Relaxed crystal structures

BaNiTiO4 (I4/mmm), relaxed in r2SCAN+U:
{"group": "I4/mmm", "cell": {"a": 4.046, "c": 21.515}, "sites": [["Ba", "4e", 0, 0, 0.181], ["Ni", "4c", 0, 0.5, 0], ["Ti", "4e", 0, 0, 0.3987], ["O", "2a", 0, 0, 0], ["O", "2b", 0, 0, 0.5], ["O", "4e", 0, 0, 0.3126], ["O", "8g", 0, 0.5, 0.0991]]}

BaNiTiO4 (Pmc21), relaxed in r2SCAN+U:
{"group": "Pmc2_1", "cell": {"a": 3.105, "b": 10.984, "c": 10.192}, "sites": [["Ba", "2a", 0, 0.3843, 0.756], ["Ba", "2b", 0.5, 0.0746, 0.2428], ["Ni", "2a", 0, 0.8543, 0.4583], ["Ni", "2a", 0, 0.3656, 0.4211], ["Ti", "2b", 0.5, 0.644, 0.5917], ["Ti", "2b", 0.5, 0.1525, 0.5446], ["O", "2a", 0, 0.872, 0.1664], ["O", "2a", 0, 0.237, 0.1311], ["O", "2a", 0, 0.5454, 0.5329], ["O", "2a", 0, 0.1775, 0.417], ["O", "2b", 0.5, 0.5929, 0.7759], ["O", "2b", 0.5, 0.2644, 0.9216], ["O", "2b", 0.5, 0.9784, 0.4848], ["O", "2b", 0.5, 0.3241, 0.5526]]}

BaNiTiO4 (I4/mmm), relaxed in r2SCAN+U:
{"group": "I4/mmm", "cell": {"a": 4.049, "c": 102.236}, "sites": [["Ni", "4c", 0, 0.5, 0], ["O", "2a", 0, 0, 0], ["O", "2b", 0, 0, 0.5], ["Ni", "4e", 0, 0, 0.0209], ["Ni", "4e", 0, 0, 0.4793], ["O", "8g", 0, 0.5, 0.021], ["Ni", "8g", 0, 0.5, 0.0421], ["O", "4e", 0, 0, 0.0407], ["O", "4e", 0, 0, 0.4568], ["Ti", "4e", 0, 0, 0.4369], ["O", "8g", 0, 0.5, 0.0628], ["Ba", "4e", 0, 0, 0.0814], ["O", "4e", 0, 0, 0.4181], ["Ti", "4e", 0, 0, 0.3986], ["O", "8g", 0, 0.5, 0.1013], ["Ba", "4e", 0, 0, 0.1206], ["O", "4e", 0, 0, 0.3793], ["Ti", "4e", 0, 0, 0.3599], ["O", "8g", 0, 0.5, 0.1401], ["Ba", "4e", 0, 0, 0.1594], ["O", "4e", 0, 0, 0.3406], ["Ti", "4e", 0, 0, 0.3211], ["O", "8g", 0, 0.5, 0.1788], ["Ba", "4e", 0, 0, 0.198], ["O", "4e", 0, 0, 0.3018], ["Ti", "4e", 0, 0, 0.282], ["O", "8g", 0, 0.5, 0.2178], ["Ba", "4e", 0, 0, 0.2361], ["O", "4e", 0, 0, 0.2632]]}

BaNiTiO4 (P1), relaxed in r2SCAN+U:
{"group": "P1", "cell": {"a": 4.079, "b": 4.086, "c": 50.744, "alpha": 90.06, "beta": 92.29, "gamma": 90.08}, "sites": [["Ba", "1a", 0, 0, 0], ["Ba", "1a", 0.0299, 0.9992, 0.0779], ["Ba", "1a", 0.0697, 0.9988, 0.1559], ["Ba", "1a", 0.1097, 0.9985, 0.2339], ["Ba", "1a", 0.1498, 0.9981, 0.3118], ["Ba", "1a", 0.1901, 0.9979, 0.3898], ["Ba", "1a", 0.2413, 0.9979, 0.468], ["Ba", "1a", 0.2771, 0.9838, 0.547], ["Ba", "1a", 0.9124, 0.9753, 0.8459], ["Ba", "1a", 0.9648, 0.9907, 0.9223], ["Ni", "1a", 0.3281, 0.4981, 0.6261], ["Ni", "1a", 0.349, 0.9969, 0.6686], ["Ni", "1a", 0.3696, 0.4971, 0.7107], ["Ni", "1a", 0.391, 0.9977, 0.7525], ["Ni", "1a", 0.4144, 0.4957, 0.8004], ["Ni", "1a", 0.8297, 0.9965, 0.626], ["Ni", "1a", 0.8487, 0.4966, 0.6685], ["Ni", "1a", 0.8696, 0.9968, 0.7099], ["Ni", "1a", 0.8897, 0.4976, 0.7524], ["Ni", "1a", 0.9136, 0.9978, 0.7901], ["Ti", "1a", 0.4221, 0.4668, 0.8818], ["Ti", "1a", 0.4957, 0.515, 0.0387], ["Ti", "1a", 0.5046, 0.514, 0.9605], ["Ti", "1a", 0.5344, 0.5145, 0.1166], ["Ti", "1a", 0.5744, 0.5141, 0.1946], ["Ti", "1a", 0.6144, 0.5138, 0.2726], ["Ti", "1a", 0.6545, 0.5134, 0.3505], ["Ti", "1a", 0.6958, 0.5134, 0.4284], ["Ti", "1a", 0.7729, 0.4612, 0.5836], ["Ti", "1a", 0.7836, 0.5122, 0.5063], ["O", "1a", 0.0391, 0.4849, 0.0393], ["O", "1a", 0.0796, 0.4846, 0.1173], ["O", "1a", 0.1197, 0.4842, 0.1952], ["O", "1a", 0.1597, 0.4839, 0.2732], ["O", "1a", 0.1998, 0.4835, 0.3511], ["O", "1a", 0.2395, 0.483, 0.4291], ["O", "1a", 0.2409, 0.4809, 0.5072], ["O", "1a", 0.3176, 0.4939, 0.5849], ["O", "1a", 0.3304, 0.9973, 0.6291], ["O", "1a", 0.3488, 0.4969, 0.6689], ["O", "1a", 0.37, 0.9969, 0.7112], ["O", "1a", 0.3903, 0.4975, 0.7532], ["O", "1a", 0.4143, 0.9963, 0.7957], ["O", "1a", 0.4312, 0.4935, 0.8447], ["O", "1a", 0.446, 0.002, 0.8828], ["O", "1a", 0.4622, 0.4868, 0.9225], ["O", "1a", 0.4773, 0.9693, 0.9612], ["O", "1a", 0.5019, 0.4793, 0.0005], ["O", "1a", 0.5246, 0.9684, 0.0393], ["O", "1a", 0.5492, 0.4791, 0.0785], ["O", "1a", 0.5637, 0.9682, 0.1173], ["O", "1a", 0.5895, 0.4788, 0.1564], ["O", "1a", 0.6037, 0.9679, 0.1952], ["O", "1a", 0.6295, 0.4784, 0.2344], ["O", "1a", 0.6438, 0.9675, 0.2732], ["O", "1a", 0.6696, 0.4781, 0.3123], ["O", "1a", 0.6839, 0.9671, 0.3511], ["O", "1a", 0.7094, 0.4776, 0.3903], ["O", "1a", 0.7253, 0.9663, 0.4291], ["O", "1a", 0.7408, 0.4768, 0.4683], ["O", "1a", 0.7544, 0.9651, 0.5071], ["O", "1a", 0.7784, 0.4849, 0.5464], ["O", "1a", 0.8053, 0.0064, 0.5848], ["O", "1a", 0.8291, 0.4983, 0.6244], ["O", "1a", 0.849, 0.9965, 0.6687], ["O", "1a", 0.8696, 0.497, 0.7106], ["O", "1a", 0.8896, 0.9981, 0.7515], ["O", "1a", 0.9121, 0.4983, 0.7956], ["O", "1a", 0.9571, 0.4909, 0.8828], ["O", "1a", 0.9647, 0.4846, 0.9612]]}

BaNiTiO4 (Fmm2), relaxed in r2SCAN+U:
{"group": "Fmm2", "cell": {"a": 101.486, "b": 5.784, "c": 5.816}, "sites": [["Ni", "8c", 0, 0.2499, 0.238], ["O", "4a", 0, 0, 0.9879], ["O", "4a", 0, 0, 0.4881], ["Ni", "8d", 0.0208, 0, 0.9877], ["Ni", "8d", 0.4792, 0, 0.9882], ["O", "16e", 0.0209, 0.2497, 0.238], ["Ni", "16e", 0.042, 0.2491, 0.2374], ["O", "8d", 0.0407, 0, 0.9871], ["O", "8d", 0.4569, 0, 0.9858], ["Ti", "8d", 0.4369, 0, 0.0266], ["O", "16e", 0.0627, 0.258, 0.2342], ["Ba", "8d", 0.0813, 0, 0.0098], ["O", "8d", 0.4181, 0, 0.9883], ["Ti", "8d", 0.3986, 0, 0.0277], ["O", "16e", 0.1013, 0.2591, 0.2361], ["Ba", "8d", 0.1206, 0, 0.0113], ["O", "8d", 0.3793, 0, 0.9886], ["Ti", "8d", 0.3599, 0, 0.0273], ["O", "16e", 0.1401, 0.259, 0.2371], ["Ba", "8d", 0.1594, 0, 0.0112], ["O", "8d", 0.3405, 0, 0.9889], ["Ti", "8d", 0.3211, 0, 0.0269], ["O", "16e", 0.1789, 0.2589, 0.2376], ["Ba", "8d", 0.1981, 0, 0.0113], ["O", "8d", 0.3018, 0, 0.9893], ["Ti", "8d", 0.282, 0, 0.0249], ["O", "16e", 0.2179, 0.2582, 0.2404], ["Ba", "8d", 0.2362, 0, 0.0097], ["O", "8d", 0.2631, 0, 0.9906]]}

BaNiTiO4 (P1), relaxed in r2SCAN+U:
{"group": "P1", "cell": {"a": 4.103, "b": 4.074, "c": 56.111, "alpha": 90.08, "beta": 89.86, "gamma": 90.3}, "sites": [["Ba", "1a", 0, 0, 0.001], ["Ba", "1a", -0.0027, 0.0056, 0.0714], ["Ba", "1a", -0.0044, 0.006, 0.1417], ["Ba", "1a", -0.0056, 0.0064, 0.2121], ["Ba", "1a", -0.0067, 0.0067, 0.2825], ["Ba", "1a", -0.0078, 0.0071, 0.3528], ["Ba", "1a", -0.0089, 0.0075, 0.4232], ["Ba", "1a", -0.0101, 0.0078, 0.4936], ["Ba", "1a", -0.0112, 0.0082, 0.5639], ["Ba", "1a", -0.0123, 0.0086, 0.6344], ["Ba", "1a", -0.0118, 0.0074, 0.7057], ["Ti", "1a", 0.484, 0.5192, 0.0359], ["Ti", "1a", 0.4802, 0.5207, 0.1063], ["Ti", "1a", 0.4789, 0.521, 0.1767], ["Ti", "1a", 0.4778, 0.5214, 0.2471], ["Ti", "1a", 0.4767, 0.5218, 0.3174], ["Ti", "1a", 0.4755, 0.5221, 0.3878], ["Ti", "1a", 0.4744, 0.5225, 0.4582], ["Ti", "1a", 0.4732, 0.5229, 0.5285], ["Ti", "1a", 0.472, 0.5233, 0.5989], ["Ti", "1a", 0.4706, 0.5241, 0.6691], ["Ti", "1a", 0.4711, 0.5226, 0.7387], ["Ni", "1a", 0.0076, 0.4882, 0.7769], ["Ni", "1a", 0.5094, 0.9897, 0.777], ["Ni", "1a", 0.0076, 0.9892, 0.8154], ["Ni", "1a", 0.507, 0.4898, 0.8153], ["Ni", "1a", 0.0062, 0.4902, 0.8529], ["Ni", "1a", 0.5062, 0.9902, 0.8532], ["Ni", "1a", 0.005, 0.9907, 0.8911], ["Ni", "1a", 0.5056, 0.4905, 0.8908], ["Ni", "1a", 0.0057, 0.4932, 0.9276], ["Ni", "1a", 0.5044, 0.9924, 0.9303], ["Ni", "1a", 0.5051, 0.4931, 0.9671], ["O", "1a", 0.5217, 0.4884, 0.0019], ["O", "1a", 0.518, 0.4863, 0.0718], ["O", "1a", 0.5174, 0.4866, 0.1421], ["O", "1a", 0.5163, 0.4869, 0.2125], ["O", "1a", 0.5152, 0.4873, 0.2829], ["O", "1a", 0.514, 0.4876, 0.3532], ["O", "1a", 0.5129, 0.488, 0.4236], ["O", "1a", 0.5118, 0.4884, 0.4939], ["O", "1a", 0.5106, 0.4887, 0.5643], ["O", "1a", 0.5097, 0.4888, 0.6347], ["O", "1a", 0.5088, 0.4891, 0.705], ["O", "1a", 0.029, 0.4914, 0.0359], ["O", "1a", 0.0295, 0.4925, 0.1068], ["O", "1a", 0.0285, 0.4929, 0.1772], ["O", "1a", 0.0274, 0.4933, 0.2475], ["O", "1a", 0.0263, 0.4936, 0.3179], ["O", "1a", 0.0252, 0.494, 0.3883], ["O", "1a", 0.024, 0.4944, 0.4586], ["O", "1a", 0.0229, 0.4947, 0.529], ["O", "1a", 0.0219, 0.495, 0.5993], ["O", "1a", 0.0218, 0.4944, 0.6697], ["O", "1a", 0.0214, 0.4919, 0.7397], ["O", "1a", 0.5133, 0.9773, 0.0366], ["O", "1a", 0.5122, 0.9771, 0.1068], ["O", "1a", 0.5111, 0.9774, 0.1772], ["O", "1a", 0.51, 0.9777, 0.2475], ["O", "1a", 0.5088, 0.9781, 0.3179], ["O", "1a", 0.5077, 0.9785, 0.3883], ["O", "1a", 0.5066, 0.9788, 0.4586], ["O", "1a", 0.5054, 0.9792, 0.529], ["O", "1a", 0.5044, 0.9794, 0.5994], ["O", "1a", 0.5043, 0.9788, 0.6698], ["O", "1a", 0.5062, 0.9788, 0.7398], ["O", "1a", 0.0092, 0.9883, 0.7797], ["O", "1a", 0.51, 0.4876, 0.7755], ["O", "1a", 0.007, 0.4891, 0.8155], ["O", "1a", 0.5077, 0.9898, 0.8155], ["O", "1a", 0.0063, 0.9901, 0.8535], ["O", "1a", 0.506, 0.4903, 0.8534], ["O", "1a", 0.0048, 0.4904, 0.8913], ["O", "1a", 0.505, 0.9907, 0.8912], ["O", "1a", 0.0042, 0.9926, 0.9276], ["O", "1a", 0.5045, 0.4924, 0.9312], ["O", "1a", 0.501, 0.9908, 0.9667]]}

BaNiTiO4 (P-1), relaxed in r2SCAN+U:
{"group": "P-1", "cell": {"a": 4.078, "b": 4.094, "c": 20.932, "alpha": 90.34, "beta": 95.2, "gamma": 90.27}, "sites": [["Ba", "2i", 0.135, 0.2385, 0.2439], ["Ba", "2i", 0.2223, 0.2437, 0.4322], ["Ni", "2i", 0.0241, 0.7522, 0.0522], ["Ni", "2i", 0.4779, 0.7486, 0.9463], ["Ti", "2i", 0.3046, 0.274, 0.6558], ["Ti", "2i", 0.3891, 0.2791, 0.8443], ["O", "2i", 0.019, 0.2519, 0.0449], ["O", "2i", 0.062, 0.7517, 0.1543], ["O", "2i", 0.1551, 0.754, 0.3431], ["O", "2i", 0.2933, 0.2376, 0.564], ["O", "2i", 0.3309, 0.731, 0.657], ["O", "2i", 0.3831, 0.2425, 0.7527], ["O", "2i", 0.424, 0.7344, 0.8466], ["O", "2i", 0.4751, 0.2459, 0.9418]]}
